Relaxed structures from a DFT study of O on N's site next to interstitial H in AlN (P63mc)

They can include metastable forms and reference structures, such as a clean host or a free molecule. Learned potentials proposed many of the starting structures, and made any amorphous part.

A periodic cell (Al80HN79O, charge +2), relaxed in HSE06:
161
Lattice="-12.419 0 0 6.2095 -5.3776 9.9362 -1.5524 13.4439 0" pbc="T T T"
Al -12.422 1.801 0.002
Al -7.764 4.48 0.012
Al -4.658 4.481 0.008
Al -9.313 7.165 0.009
Al -6.214 7.168 0.015
Al -3.11 7.164 0.004
Al -7.763 9.856 0.004
Al -4.67 9.854 0.006
H -12.26 12.673 1.103
N -7.771 -0.902 1.887
N -4.65 -0.897 1.886
N -1.528 -0.906 1.862
N -9.326 1.785 1.891
N -6.214 1.783 1.893
N -3.095 1.783 1.888
N 0.009 1.789 1.891
N -10.871 4.481 1.895
N -7.764 4.483 1.917
N -4.654 4.482 1.91
N -1.55 4.482 1.891
N -9.312 7.167 1.914
N -6.211 7.17 1.926
N -3.106 7.176 1.904
N -0.001 7.185 1.888
N -10.867 9.871 1.888
N -7.759 9.86 1.907
N -4.658 9.861 1.903
N -1.547 9.887 1.863
N -10.854 -0.885 2.094
Al -7.766 0.894 2.485
Al -4.654 0.897 2.478
Al -1.545 0.9 2.485
Al -9.321 3.586 2.477
Al -6.207 3.575 2.475
Al -3.096 3.579 2.475
Al -0.004 3.591 2.483
Al -10.875 6.272 2.475
Al -7.761 6.273 2.501
Al -4.656 6.272 2.492
Al -1.548 6.273 2.473
Al -9.315 8.963 2.475
Al -6.21 8.963 2.494
Al -3.104 8.966 2.475
Al 0.005 8.969 2.483
Al -10.815 11.625 2.548
Al -1.581 11.637 2.533
Al -7.756 11.659 2.475
Al -4.658 11.655 2.476
Al -10.868 0.96 2.557
N -9.308 -1.793 4.417
N -6.209 -1.779 4.369
N -3.095 -1.78 4.367
N 0 -1.79 4.4
N -7.768 0.896 4.381
N -4.653 0.895 4.375
N -1.545 0.891 4.376
N 1.548 0.906 4.424
N -9.324 3.577 4.376
N -6.208 3.572 4.373
N -3.095 3.576 4.37
N -0.003 3.581 4.379
N -7.759 6.276 4.447
N -4.66 6.277 4.42
N -1.548 6.27 4.368
N 1.542 6.27 4.373
N -9.325 8.972 4.372
N -6.207 8.962 4.42
N -3.092 8.973 4.366
N -0.004 8.969 4.376
Al -7.765 4.442 4.933
Al -4.649 4.452 4.936
Al -9.349 7.186 4.933
Al -3.081 7.181 4.94
Al -7.781 9.881 4.939
Al -4.634 9.879 4.943
Al -7.756 -0.888 4.983
Al -4.652 -0.892 4.962
Al -1.551 -0.888 4.986
Al 1.554 -0.891 4.998
Al -9.312 1.791 4.986
Al -6.207 1.779 4.96
Al -3.1 1.786 4.963
Al -0.009 1.798 4.99
Al -1.551 4.479 4.961
Al 1.544 4.477 4.96
Al -6.2 7.176 4.964
Al -0.006 7.172 4.957
Al -1.547 9.862 4.983
Al 1.544 9.86 4.982
N -6.24 -3.558 6.833
N -3.081 -3.563 6.838
N -7.77 4.441 6.847
N -4.647 4.439 6.833
N -9.35 7.184 6.845
N -3.078 7.182 6.835
N 0.001 -3.582 6.873
N 3.097 -3.583 6.873
N -7.767 -0.889 6.874
N -4.654 -0.901 6.862
N -1.546 -0.892 6.876
N 1.549 -0.896 6.884
N -6.209 1.78 6.861
N -3.098 1.779 6.863
N -0.004 1.794 6.881
N 3.101 1.786 6.879
N -1.554 4.481 6.864
N 1.549 4.481 6.863
N -0.004 7.175 6.858
N -6.223 7.162 7.041
Al -7.861 6.215 7.229
Al -4.652 0.891 7.449
Al -6.2 3.561 7.429
Al -3.088 3.558 7.449
Al 3.081 3.564 7.446
Al -4.54 6.197 7.357
Al -1.538 6.27 7.446
Al 1.524 6.268 7.438
Al -3.096 8.969 7.447
Al 3.092 8.981 7.436
Al -6.216 9.103 7.36
Al -6.218 -1.768 7.45
Al -3.094 -1.772 7.457
Al 0 -1.791 7.468
Al 3.101 -1.787 7.459
Al -7.764 0.897 7.458
Al -1.549 0.895 7.468
Al 1.545 0.895 7.465
Al -0.005 3.582 7.457
Al -0.004 8.964 7.455
Al -6.199 7.174 9.056
O -7.794 6.255 9.236
N -4.675 -4.468 9.28
N -1.565 -4.489 9.342
N 1.553 -4.486 9.349
N 4.673 -4.493 9.333
N -6.21 -1.795 9.345
N -4.657 0.9 9.349
N -6.213 3.605 9.329
N 3.105 3.601 9.347
N -4.652 6.25 9.277
N -1.56 6.271 9.345
N 1.563 6.269 9.338
N -3.108 -1.8 9.354
N -0.003 -1.795 9.365
N 3.106 -1.794 9.354
N -1.553 0.894 9.365
N 1.549 0.9 9.364
N 4.656 0.905 9.354
N -3.108 3.583 9.352
N -0.002 3.584 9.358
Al -3.106 -3.59 9.935
Al -0.004 -3.59 9.935
Al 3.1 -3.582 9.931
Al -4.659 -0.895 9.935
Al 4.657 -0.894 9.934
Al -6.207 1.79 9.93
Al 4.658 4.42 9.934
Al -4.653 4.475 9.933
Al -3.11 7.171 9.931
Al -0.009 7.171 9.931
Al 3.049 7.202 9.935

A periodic cell (Al80HN79O), relaxed in HSE06:
161
Lattice="-12.419 0 0 6.2095 -5.3776 9.9362 -1.5524 13.4439 0" pbc="T T T"
Al -9.317 1.793 0.003
Al -6.213 1.797 0.01
Al -3.102 1.797 0.009
Al -7.764 4.479 0.001
Al -4.656 4.479 0.002
Al -10.869 9.859 0.001
Al -4.652 9.856 0.003
Al -1.548 9.856 0.008
Al -3.105 12.546 0.011
Al -9.319 12.551 0.007
Al -6.211 12.558 0.006
N -10.867 -0.903 1.896
N -7.768 -0.893 1.905
N -4.657 -0.89 1.905
N -1.549 -0.904 1.904
N -9.321 1.8 1.904
N -6.214 1.795 1.906
N -3.099 1.796 1.906
N -0.001 1.771 1.871
N -10.872 4.488 1.892
N -7.769 4.479 1.902
N -4.655 4.479 1.902
N -1.552 4.48 1.878
N -9.296 7.18 1.88
N -6.208 7.17 1.895
N -3.118 7.176 1.876
N 0.006 7.16 1.892
N -1.544 9.849 1.907
N -10.871 9.852 1.902
N -7.759 9.866 1.898
N -4.657 9.86 1.9
Al -10.845 6.285 2.379
Al -10.87 0.89 2.482
Al -7.768 0.903 2.49
Al -4.655 0.904 2.489
Al -1.551 0.89 2.487
Al -9.328 3.593 2.501
Al -6.21 3.587 2.489
Al -3.093 3.591 2.503
Al -0.009 3.561 2.454
Al -7.752 6.272 2.472
Al -4.657 6.273 2.482
Al -1.574 6.275 2.456
Al 0.002 8.945 2.502
Al -9.309 8.974 2.471
Al -6.208 8.964 2.481
Al -3.107 8.96 2.483
Al -10.87 11.647 2.486
Al -1.549 11.642 2.49
Al -7.762 11.66 2.484
Al -4.659 11.651 2.486
N -0.006 3.499 4.315
O -10.738 6.349 4.252
N -1.628 6.309 4.317
N -9.317 -1.808 4.383
N -6.213 -1.782 4.383
N -3.111 -1.794 4.383
N 0.007 -1.816 4.386
N -7.775 0.911 4.387
N -4.655 0.908 4.387
N -1.558 0.873 4.383
N 1.556 0.879 4.38
N -9.369 3.633 4.4
N -6.216 3.592 4.386
N -3.075 3.603 4.398
N -7.762 6.274 4.372
N -4.675 6.275 4.378
N 0.015 8.888 4.401
N -9.311 8.968 4.372
N -6.215 8.964 4.381
N -3.114 8.97 4.381
Al -7.771 -0.891 4.965
Al -4.656 -0.886 4.967
Al -1.551 -0.913 4.968
Al 1.554 -0.908 4.97
Al -9.334 1.815 4.968
Al -6.212 1.798 4.969
Al -3.093 1.807 4.968
Al -0.004 1.762 4.958
Al -7.778 4.481 4.971
Al -4.643 4.482 4.966
Al -1.464 4.531 4.98
Al 1.432 4.497 5.018
Al -0.046 7.056 5.021
Al -9.253 7.207 4.957
Al -6.209 7.171 4.967
Al -3.13 7.178 4.959
Al -1.542 9.828 4.972
Al 1.542 9.841 4.972
Al -7.759 9.872 4.965
Al -4.661 9.861 4.967
H 0.11 5.44 5.492
N -9.336 7.157 6.836
N -6.215 -3.591 6.862
N -3.107 -3.587 6.865
N -0.002 -3.583 6.87
N 3.105 -3.581 6.867
N -7.762 -0.897 6.862
N -4.658 -0.898 6.867
N -1.553 -0.9 6.866
N 1.551 -0.899 6.866
N -6.208 1.793 6.868
N -3.103 1.791 6.871
N 0.002 1.792 6.861
N 3.107 1.79 6.866
N -7.756 4.48 6.866
N -4.657 4.483 6.866
N -1.556 4.479 6.894
N 1.586 4.465 6.917
N -6.218 7.168 6.864
N -3.107 7.171 6.865
N 0.001 7.209 6.92
Al -6.212 -1.795 7.445
Al -3.105 -1.795 7.45
Al 3.105 -1.79 7.45
Al -7.761 0.895 7.445
Al -4.655 0.896 7.448
Al -1.549 0.894 7.446
Al 1.552 0.895 7.448
Al -6.204 3.587 7.448
Al -3.104 3.588 7.448
Al -6.21 8.96 7.449
Al 3.095 8.959 7.447
Al -0.002 -1.792 7.454
Al 0.002 3.585 7.467
Al 3.123 3.576 7.467
Al -7.768 6.267 7.451
Al -4.659 6.273 7.452
Al -1.553 6.277 7.47
Al 1.537 6.266 7.482
Al -3.106 8.962 7.454
Al -0.001 8.984 7.473
N -4.655 -4.485 9.344
N 4.651 -4.49 9.341
N -6.21 -1.798 9.343
N -3.106 -1.794 9.348
N 3.104 -1.793 9.345
N -1.548 0.893 9.346
N 1.551 0.893 9.345
N 4.657 0.896 9.344
N -6.209 3.586 9.348
N -7.767 6.273 9.348
N -1.555 -4.479 9.355
N 1.552 -4.467 9.37
N -0.002 -1.791 9.354
N -4.654 0.897 9.353
N -3.107 3.59 9.351
N 0.001 3.583 9.362
N 3.115 3.584 9.361
N -4.659 6.274 9.351
N -1.555 6.281 9.365
N 1.553 6.276 9.369
Al -6.212 -3.596 9.921
Al -4.659 -0.902 9.922
Al 4.655 -0.899 9.926
Al -6.213 1.794 9.922
Al -3.093 1.799 9.914
Al 0.004 1.79 9.935
Al 3.101 1.791 9.927
Al -1.552 4.485 9.935
Al -6.212 7.168 9.935

A periodic cell (Al80HN79O, charge +2), relaxed in DD-r2SCAN (23.6% exact exchange):
161
Lattice="-12.3744 0 0 6.1872 -5.3583 9.9012 -1.5468 13.3956 0" pbc="T T T"
Al -12.378 1.795 0.002
Al -9.284 1.782 -0.001
Al -6.192 1.782 -0.001
Al -10.831 4.467 -0.001
Al -7.737 4.464 0.012
Al -4.642 4.465 0.008
Al -9.28 7.14 0.009
Al -6.192 7.142 0.015
Al -3.1 7.139 0.004
Al -7.736 9.821 0.004
Al -4.654 9.82 0.006
H -12.212 12.635 1.1
N -7.745 -0.898 1.881
N -4.635 -0.893 1.88
N -1.523 -0.902 1.856
N -9.294 1.779 1.885
N -6.193 1.777 1.887
N -3.085 1.777 1.881
N 0.007 1.784 1.885
N -10.833 4.466 1.888
N -7.737 4.468 1.91
N -4.639 4.466 1.904
N -1.545 4.467 1.885
N -9.279 7.142 1.908
N -6.19 7.145 1.919
N -3.096 7.151 1.897
N -0.002 7.16 1.881
N -10.829 9.836 1.882
N -7.732 9.825 1.9
N -4.643 9.826 1.896
N -1.543 9.852 1.856
N -10.817 -0.881 2.085
Al -7.739 0.892 2.476
Al -4.639 0.894 2.47
Al -1.541 0.897 2.476
Al -10.831 0.957 2.548
Al -9.288 3.574 2.469
Al -6.186 3.563 2.467
Al -3.087 3.567 2.467
Al -0.005 3.579 2.474
Al -10.837 6.251 2.467
Al -7.735 6.251 2.492
Al -4.64 6.25 2.484
Al -1.544 6.251 2.465
Al -9.282 8.931 2.467
Al -6.189 8.931 2.486
Al -3.095 8.935 2.467
Al 0.004 8.937 2.474
Al -10.777 11.584 2.538
Al -7.729 11.618 2.467
Al -4.643 11.614 2.468
Al -1.577 11.596 2.522
N -9.276 -1.786 4.401
N -6.188 -1.772 4.355
N -3.085 -1.773 4.352
N 0 -1.783 4.384
N -7.741 0.893 4.366
N -4.637 0.893 4.36
N -1.541 0.888 4.36
N 1.542 0.904 4.407
N -9.291 3.565 4.361
N -6.187 3.561 4.358
N -3.085 3.564 4.355
N -0.004 3.569 4.364
N -1.544 6.249 4.354
N 1.535 6.249 4.358
N -7.732 6.255 4.431
N -4.645 6.255 4.404
N -9.293 8.94 4.358
N -6.186 8.93 4.404
N -3.082 8.941 4.351
N -0.005 8.938 4.36
Al -4.637 -0.888 4.945
Al -6.186 1.773 4.944
Al -3.09 1.78 4.946
Al -7.738 4.427 4.917
Al -4.633 4.437 4.92
Al -1.547 4.463 4.944
Al 1.537 4.461 4.943
Al -0.008 7.147 4.94
Al -9.316 7.16 4.916
Al -6.179 7.151 4.947
Al -3.071 7.155 4.923
Al -7.754 9.845 4.923
Al -4.619 9.844 4.927
Al -7.73 -0.884 4.965
Al -1.546 -0.884 4.968
Al 1.547 -0.887 4.98
Al -9.28 1.785 4.969
Al -0.01 1.793 4.973
Al -1.543 9.827 4.966
Al 1.537 9.825 4.964
N 0 -3.568 6.849
N 3.085 -3.57 6.848
N -6.217 -3.545 6.81
N -3.072 -3.55 6.815
N -7.74 -0.885 6.85
N -4.639 -0.897 6.838
N -6.188 1.775 6.838
N -3.089 1.773 6.839
N -7.743 4.427 6.824
N -4.632 4.425 6.809
N -1.55 4.466 6.84
N 1.543 4.465 6.839
N -0.005 7.15 6.834
N -9.316 7.158 6.822
N -3.069 7.156 6.812
N -1.541 -0.888 6.851
N 1.542 -0.892 6.86
N -0.005 1.789 6.857
N 3.089 1.781 6.854
N -6.203 7.136 7.018
Al -7.834 6.194 7.208
Al -4.526 6.176 7.333
Al -6.194 9.07 7.336
Al -6.197 -1.761 7.425
Al -3.084 -1.765 7.431
Al -0.001 -1.783 7.442
Al 3.089 -1.78 7.433
Al -7.737 0.895 7.432
Al -4.637 0.889 7.423
Al -1.545 0.893 7.441
Al 1.538 0.892 7.438
Al -6.179 3.549 7.404
Al -3.079 3.546 7.423
Al -0.007 3.57 7.431
Al 3.069 3.552 7.421
Al -1.534 6.249 7.42
Al 1.517 6.246 7.412
Al -3.086 8.937 7.421
Al -0.005 8.933 7.429
Al 3.08 8.949 7.41
Al -6.179 7.148 9.027
N -4.659 -4.452 9.248
O -7.767 6.234 9.204
N -4.637 6.229 9.245
N -1.561 -4.473 9.309
N 1.546 -4.469 9.316
N 4.655 -4.477 9.3
N -6.189 -1.789 9.313
N -3.098 -1.793 9.321
N -0.004 -1.788 9.331
N 3.094 -1.787 9.322
N -4.641 0.897 9.317
N -1.549 0.892 9.332
N 1.542 0.897 9.331
N 4.639 0.902 9.322
N -6.192 3.594 9.297
N -3.098 3.57 9.319
N -0.003 3.572 9.325
N 3.093 3.589 9.314
N -1.555 6.25 9.312
N 1.557 6.247 9.306
Al 3.088 -3.569 9.896
Al 4.639 -0.89 9.9
Al -6.186 1.784 9.895
Al 4.64 4.406 9.9
Al -4.638 4.46 9.899
Al -3.1 7.146 9.896
Al -0.01 7.146 9.896
Al 3.038 7.176 9.9

A periodic cell (Al80HN79O), relaxed in DD-r2SCAN (23.6% exact exchange):
161
Lattice="-12.3744 0 0 6.1872 -5.3583 9.9012 -1.5468 13.3956 0" pbc="T T T"
Al -9.283 1.788 0.003
Al -6.19 1.791 0.009
Al -3.091 1.791 0.008
Al -7.735 4.464 0.001
Al -4.638 4.464 0.002
Al -10.829 9.824 0.001
Al -7.733 9.828 -0.001
Al -4.635 9.821 0.003
Al -1.542 9.822 0.007
Al -9.285 12.507 0.007
Al -6.188 12.513 0.007
Al -3.093 12.501 0.012
N -10.828 -0.899 1.889
N -7.74 -0.889 1.898
N -4.639 -0.886 1.898
N -1.543 -0.9 1.897
N -9.288 1.795 1.898
N -6.191 1.789 1.899
N -3.087 1.791 1.899
N -0.001 1.766 1.864
N -10.832 4.474 1.885
N -7.74 4.464 1.895
N -4.637 4.463 1.895
N -1.546 4.465 1.871
N -6.186 7.145 1.888
N 0.007 7.135 1.885
N -9.263 7.154 1.873
N -3.106 7.151 1.869
N -10.831 9.818 1.895
N -7.731 9.831 1.892
N -4.64 9.825 1.894
N -1.538 9.814 1.9
Al -0.009 3.549 2.445
Al -10.806 6.263 2.372
Al -1.568 6.253 2.447
Al -10.831 0.887 2.473
Al -7.74 0.9 2.481
Al -4.638 0.902 2.48
Al -1.545 0.888 2.478
Al -9.294 3.581 2.492
Al -6.187 3.575 2.481
Al -3.082 3.579 2.494
Al -7.724 6.25 2.464
Al -4.64 6.252 2.473
Al -9.275 8.942 2.463
Al -6.185 8.933 2.472
Al -3.095 8.928 2.474
Al 0.002 8.914 2.493
Al -10.831 11.606 2.478
Al -7.734 11.619 2.475
Al -4.642 11.61 2.478
Al -1.543 11.601 2.481
O -10.699 6.327 4.237
N -0.006 3.486 4.299
N -1.622 6.287 4.3
N -9.283 -1.801 4.368
N -6.19 -1.775 4.367
N -3.099 -1.786 4.368
N 0.007 -1.808 4.371
N -7.746 0.908 4.371
N -4.638 0.905 4.371
N -1.551 0.871 4.367
N 1.55 0.876 4.364
N -9.334 3.621 4.384
N -6.193 3.58 4.371
N -3.063 3.591 4.382
N -7.734 6.253 4.356
N -4.657 6.254 4.363
N -9.277 8.936 4.357
N -6.192 8.933 4.365
N -3.102 8.938 4.365
N 0.015 8.857 4.385
Al -7.743 -0.887 4.948
Al -4.639 -0.882 4.95
Al -0.004 1.757 4.94
Al -4.626 4.467 4.949
Al -6.186 7.146 4.949
Al -9.22 7.182 4.94
Al -3.118 7.153 4.942
Al -7.73 9.837 4.947
Al -4.643 9.827 4.95
Al -1.545 -0.909 4.95
Al 1.549 -0.905 4.952
Al -9.3 1.809 4.951
Al -6.189 1.793 4.951
Al -3.081 1.801 4.951
Al -7.749 4.466 4.954
Al -1.456 4.517 4.963
Al 1.426 4.483 5
Al -0.045 7.03 5.002
Al -1.536 9.793 4.954
Al 1.537 9.806 4.955
H 0.11 5.421 5.46
N -6.192 -3.578 6.838
N -3.096 -3.573 6.841
N -0.002 -3.57 6.846
N 3.094 -3.568 6.842
N -7.734 -0.893 6.838
N -4.641 -0.893 6.842
N -1.547 -0.896 6.842
N 1.546 -0.895 6.842
N -6.185 1.787 6.844
N -3.091 1.785 6.846
N 0.002 1.787 6.837
N 3.096 1.784 6.842
N -7.728 4.465 6.842
N -4.64 4.468 6.842
N -9.302 7.132 6.811
N -6.195 7.143 6.84
N -3.096 7.145 6.84
N -1.55 4.465 6.869
N 1.58 4.451 6.891
N 0.002 7.181 6.894
Al -6.189 -1.788 7.419
Al -3.093 -1.788 7.423
Al -0.001 -1.786 7.427
Al 3.094 -1.784 7.424
Al -7.733 0.892 7.419
Al -4.638 0.894 7.422
Al -1.543 0.892 7.42
Al 1.547 0.892 7.422
Al -6.182 3.575 7.422
Al -3.092 3.576 7.421
Al 0.003 3.572 7.442
Al 3.112 3.564 7.439
Al -7.74 6.245 7.424
Al -4.641 6.251 7.425
Al -1.548 6.255 7.445
Al -6.187 8.929 7.422
Al -3.094 8.931 7.428
Al 3.084 8.928 7.421
Al -0.001 8.951 7.446
Al 1.533 6.244 7.456
N -4.638 -4.468 9.311
N -1.549 -4.462 9.322
N 1.547 -4.451 9.336
N 4.635 -4.473 9.308
N -6.187 -1.791 9.31
N -3.094 -1.786 9.315
N -0.001 -1.784 9.32
N 3.093 -1.786 9.312
N -4.637 0.894 9.32
N -1.542 0.891 9.313
N 1.546 0.89 9.312
N 4.641 0.893 9.311
N -6.186 3.574 9.315
N -3.095 3.578 9.318
N 0.002 3.571 9.329
N 3.103 3.572 9.327
N -7.739 6.251 9.315
N -4.642 6.252 9.318
N -1.549 6.259 9.333
N 1.548 6.254 9.336
Al -6.189 -3.583 9.886
Al -4.642 -0.898 9.887
Al 4.639 -0.895 9.891
Al -6.19 1.788 9.887
Al -3.082 1.793 9.879
Al 0.004 1.784 9.9
Al 3.09 1.786 9.891
Al -6.189 7.143 9.9

A periodic cell (Al80HN79O, charge +2), relaxed in r2SCAN:
161
Lattice="-12.4284 0 0 6.2142 -5.3816 9.9578 -1.5535 13.4541 0" pbc="T T T"
Al -12.433 1.803 0.003
Al -9.323 1.791 0
Al -6.219 1.79 0
Al -10.878 4.487 0
Al -7.771 4.484 0.013
Al -4.662 4.485 0.009
Al -1.555 4.488 0
Al -9.321 7.171 0.01
Al -6.219 7.174 0.015
Al -3.113 7.17 0.005
Al -1.554 9.805 0.001
Al -10.872 9.861 -0.001
Al -7.77 9.864 0.005
Al -4.674 9.863 0.007
Al -3.164 12.59 0.001
H -12.281 12.672 1.103
N -7.778 -0.902 1.891
N -4.655 -0.897 1.89
N -1.531 -0.906 1.867
N -9.334 1.788 1.895
N -6.219 1.785 1.897
N -3.099 1.785 1.892
N 0.007 1.792 1.895
N -10.88 4.486 1.898
N -7.771 4.487 1.919
N -4.659 4.486 1.913
N -1.552 4.487 1.895
N -9.32 7.173 1.917
N -6.217 7.176 1.927
N -3.109 7.181 1.907
N -0.002 7.19 1.892
N -10.876 9.878 1.892
N -7.766 9.868 1.91
N -4.663 9.868 1.906
N -1.55 9.894 1.868
N -10.865 -0.887 2.1
Al -7.773 0.896 2.491
Al -4.659 0.898 2.485
Al -1.547 0.902 2.492
Al -9.329 3.59 2.484
Al -6.213 3.579 2.482
Al -3.1 3.583 2.482
Al -0.005 3.595 2.489
Al -10.884 6.278 2.482
Al -7.768 6.278 2.506
Al -4.661 6.278 2.498
Al -1.55 6.278 2.48
Al -9.322 8.97 2.482
Al -6.216 8.97 2.5
Al -3.109 8.973 2.482
Al 0.004 8.976 2.49
Al -1.586 11.646 2.54
Al -7.763 11.668 2.482
Al -4.664 11.664 2.484
Al -10.878 0.961 2.561
Al -10.824 11.634 2.553
N -9.317 -1.794 4.425
N -6.215 -1.78 4.379
N -3.099 -1.781 4.376
N -0.001 -1.791 4.409
N -7.775 0.898 4.39
N -4.658 0.897 4.384
N -1.548 0.893 4.385
N 1.548 0.907 4.43
N -9.332 3.581 4.385
N -6.214 3.576 4.382
N -3.099 3.58 4.379
N -0.004 3.584 4.388
N -4.665 6.282 4.427
N -1.551 6.276 4.378
N 1.542 6.276 4.382
N -9.333 8.979 4.381
N -6.214 8.969 4.428
N -3.096 8.98 4.376
N -0.005 8.977 4.385
N -7.765 6.282 4.452
Al -7.772 4.447 4.946
Al -4.654 4.456 4.949
Al -9.356 7.191 4.945
Al -7.764 -0.888 4.994
Al -4.658 -0.892 4.974
Al -1.554 -0.888 4.997
Al 1.554 -0.891 5.009
Al -9.32 1.793 4.997
Al -6.213 1.781 4.973
Al -3.104 1.788 4.975
Al -0.01 1.8 5.001
Al -1.554 4.483 4.973
Al 1.544 4.481 4.972
Al -6.206 7.182 4.976
Al -3.085 7.186 4.953
Al -0.007 7.178 4.97
Al -7.788 9.888 4.952
Al -4.64 9.887 4.956
Al -1.55 9.869 4.995
Al 1.544 9.868 4.993
N -6.245 -3.56 6.848
N -4.652 4.444 6.847
N -3.085 -3.565 6.853
N 0 -3.584 6.887
N 3.098 -3.585 6.886
N -7.774 -0.889 6.887
N -4.659 -0.901 6.876
N -1.548 -0.892 6.889
N 1.549 -0.896 6.897
N -6.215 1.783 6.876
N -3.102 1.781 6.877
N -0.005 1.796 6.894
N 3.102 1.789 6.892
N -7.777 4.446 6.861
N -1.556 4.485 6.878
N 1.55 4.485 6.877
N -9.357 7.19 6.86
N -3.082 7.187 6.85
N -0.004 7.181 6.872
N -6.229 7.168 7.058
Al -7.868 6.221 7.252
Al -6.206 3.565 7.447
Al -4.546 6.203 7.376
Al -6.222 9.11 7.379
Al -6.224 -1.768 7.468
Al -3.098 -1.773 7.474
Al -0.001 -1.791 7.485
Al 3.102 -1.788 7.476
Al -7.771 0.899 7.475
Al -4.657 0.893 7.466
Al -1.552 0.897 7.484
Al 1.545 0.896 7.481
Al -3.092 3.562 7.467
Al -0.006 3.586 7.474
Al 3.083 3.567 7.464
Al -1.54 6.276 7.463
Al 1.524 6.273 7.455
Al -3.1 8.976 7.465
Al -0.005 8.972 7.473
Al 3.093 8.988 7.454
Al -6.203 7.182 9.082
N -4.679 -4.468 9.3
N -6.219 3.609 9.349
O -7.801 6.261 9.258
N -4.654 6.255 9.297
N -1.567 -4.492 9.361
N 1.553 -4.488 9.368
N 4.675 -4.496 9.353
N -6.216 -1.796 9.365
N -3.112 -1.8 9.373
N -0.004 -1.795 9.383
N 3.108 -1.794 9.374
N -4.661 0.901 9.369
N -1.556 0.896 9.384
N 1.549 0.901 9.382
N 4.659 0.906 9.374
N -3.111 3.586 9.371
N -0.003 3.588 9.377
N 3.107 3.604 9.367
N -1.562 6.277 9.365
N 1.563 6.275 9.358
Al 3.101 -3.584 9.954
Al -6.213 1.792 9.953
Al -3.112 7.177 9.954
Al -0.01 7.178 9.954

A periodic cell (Al80HN79O), relaxed in r2SCAN:
161
Lattice="-12.4284 0 0 6.2142 -5.3816 9.9578 -1.5535 13.4541 0" pbc="T T T"
Al -9.324 1.796 0.004
Al -6.217 1.799 0.01
Al -3.104 1.799 0.009
Al -7.769 4.483 0.001
Al -4.659 4.483 0.003
Al -6.21 7.173 0
Al -10.876 9.867 0.002
Al -7.767 9.871 0
Al -4.655 9.864 0.004
Al -1.549 9.864 0.008
Al -12.43 12.556 -0.001
Al -9.326 12.561 0.008
Al -6.215 12.568 0.008
Al -3.107 12.556 0.012
N -10.875 -0.903 1.899
N -7.774 -0.893 1.908
N -4.66 -0.89 1.908
N -1.55 -0.904 1.907
N -9.328 1.802 1.907
N -6.218 1.797 1.909
N -3.101 1.798 1.909
N 0 1.773 1.874
N -10.88 4.493 1.895
N -7.774 4.484 1.905
N -4.658 4.483 1.905
N -1.552 4.484 1.882
N -9.303 7.186 1.882
N -6.212 7.176 1.898
N -3.12 7.182 1.879
N 0.006 7.167 1.895
N -10.878 9.861 1.905
N -7.765 9.874 1.902
N -4.66 9.868 1.903
N -1.545 9.857 1.91
Al -10.853 6.291 2.385
Al -10.878 0.891 2.488
Al -7.774 0.904 2.496
Al -4.658 0.906 2.495
Al -1.552 0.891 2.493
Al -9.334 3.596 2.507
Al -6.214 3.591 2.496
Al -3.095 3.595 2.509
Al -0.009 3.564 2.46
Al -7.757 6.277 2.479
Al -4.66 6.279 2.488
Al -1.575 6.281 2.462
Al -9.316 8.981 2.478
Al -6.212 8.972 2.487
Al -3.109 8.967 2.489
Al 0.002 8.953 2.508
Al -10.878 11.656 2.493
Al -7.768 11.669 2.49
Al -4.662 11.661 2.493
Al -1.55 11.652 2.496
N -0.006 3.501 4.322
N -1.63 6.315 4.324
O -10.745 6.355 4.26
N -9.323 -1.809 4.392
N -6.217 -1.782 4.391
N -3.113 -1.794 4.392
N 0.007 -1.816 4.395
N -7.78 0.912 4.395
N -4.658 0.909 4.395
N -1.558 0.875 4.391
N 1.557 0.88 4.388
N -9.375 3.636 4.408
N -6.22 3.595 4.395
N -3.076 3.607 4.406
N -7.767 6.28 4.38
N -4.677 6.281 4.387
N 0.015 8.896 4.41
N -9.317 8.976 4.381
N -6.219 8.972 4.389
N -3.116 8.977 4.389
Al -7.776 -0.891 4.977
Al -4.659 -0.886 4.979
Al -1.552 -0.913 4.98
Al 1.555 -0.909 4.981
Al -9.341 1.816 4.98
Al -6.216 1.801 4.98
Al -3.094 1.809 4.98
Al -0.004 1.764 4.969
Al -7.783 4.485 4.983
Al -4.646 4.486 4.978
Al -1.462 4.537 4.992
Al 1.432 4.501 5.03
Al -0.046 7.061 5.032
Al -9.258 7.214 4.97
Al -6.213 7.177 4.978
Al -3.132 7.184 4.971
Al -1.543 9.836 4.983
Al 1.544 9.849 4.984
Al -7.764 9.88 4.976
Al -4.663 9.87 4.979
H 0.111 5.445 5.488
N -6.219 -3.593 6.876
N -3.109 -3.589 6.879
N -0.002 -3.586 6.884
N 3.107 -3.583 6.881
N -7.768 -0.897 6.876
N -4.661 -0.897 6.88
N -1.553 -0.9 6.88
N 1.553 -0.899 6.88
N -6.212 1.795 6.882
N -3.105 1.793 6.884
N 0.002 1.794 6.875
N 3.109 1.792 6.88
N -7.762 4.484 6.88
N -4.66 4.487 6.88
N -1.556 4.484 6.907
N 1.587 4.469 6.931
N -9.342 7.163 6.85
N -6.222 7.174 6.878
N -3.109 7.177 6.878
N 0.001 7.213 6.933
Al -6.216 -1.795 7.462
Al -3.107 -1.795 7.467
Al -0.001 -1.793 7.471
Al 3.107 -1.791 7.467
Al -7.767 0.896 7.462
Al -4.658 0.898 7.465
Al -1.55 0.896 7.463
Al 1.553 0.896 7.465
Al -6.209 3.591 7.465
Al -3.106 3.592 7.465
Al 0.002 3.587 7.485
Al 3.125 3.579 7.483
Al -7.773 6.273 7.468
Al -4.662 6.278 7.469
Al -1.555 6.283 7.489
Al 1.539 6.271 7.499
Al -6.214 8.968 7.466
Al -3.108 8.97 7.471
Al -0.001 8.991 7.49
Al 3.098 8.967 7.464
N -4.658 -4.488 9.363
N -1.556 -4.481 9.374
N 1.553 -4.47 9.388
N 4.655 -4.493 9.361
N -6.214 -1.799 9.362
N -3.108 -1.794 9.367
N -0.001 -1.792 9.373
N 3.107 -1.794 9.365
N -4.657 0.898 9.372
N -1.549 0.895 9.365
N 1.553 0.894 9.364
N 4.661 0.897 9.363
N -6.213 3.589 9.367
N -3.108 3.593 9.37
N 0.002 3.586 9.382
N 3.117 3.587 9.38
N -7.772 6.278 9.367
N -4.662 6.279 9.371
N -1.556 6.286 9.385
N 1.554 6.282 9.388
Al -6.216 -3.598 9.943
Al -4.662 -0.902 9.944
Al 4.659 -0.899 9.949
Al -6.217 1.796 9.944
Al -3.095 1.801 9.936
Al 3.104 1.793 9.949
